Relaxed structures: P-3m1 ZrTe2(0001) on P-3m1 HfTe2(0001)

1 cell of ZrTe2(0001) on 1 of HfTe2(0001), with [1-210] along [11-20]; the film is strained by −0.6% and −0.6% in the plane and +0.6% along its normal. The learned potential PET-MAD placed the film on the substrate, for up to three pairs of terminations. DFT then relaxed up to 6 Å on each side of the interface, with the rest of the substrate held and the rest of the film rigid, and the same atoms of each slab alone.

The interface (2 Hf, 8 Te and 2 Zr atoms), relaxed in r2SCAN+rVV10:
12
Lattice="3.9641 0 0 -1.982 3.433 0 0 0 38.4" pbc="T T F"
Te 1.979 1.141 7.233
Hf 1.978 3.424 8.987
Te -0.004 2.288 10.735
Te 1.99 1.133 14.036
Hf 1.991 3.415 15.787
Te 0.008 2.279 17.538
Te 2.005 1.143 20.804
Zr -1.96 3.42 22.584
Te 0.022 2.29 24.361
Te 2.007 1.132 27.612
Zr -1.948 3.414 29.387
Te 0.029 2.28 31.167

The strained slab of P-3m1 ZrTe2(0001) alone (4 Te and 2 Zr atoms), relaxed in r2SCAN+rVV10:
6
Lattice="3.9641 0 0 -1.982 3.433 0 0 0 24" pbc="T T F"
Te 2.008 1.127 6.813
Zr -1.961 3.406 8.595
Te 0.025 2.275 10.369
Te 2.007 1.132 13.632
Zr -1.948 3.414 15.406
Te 0.029 2.28 17.187
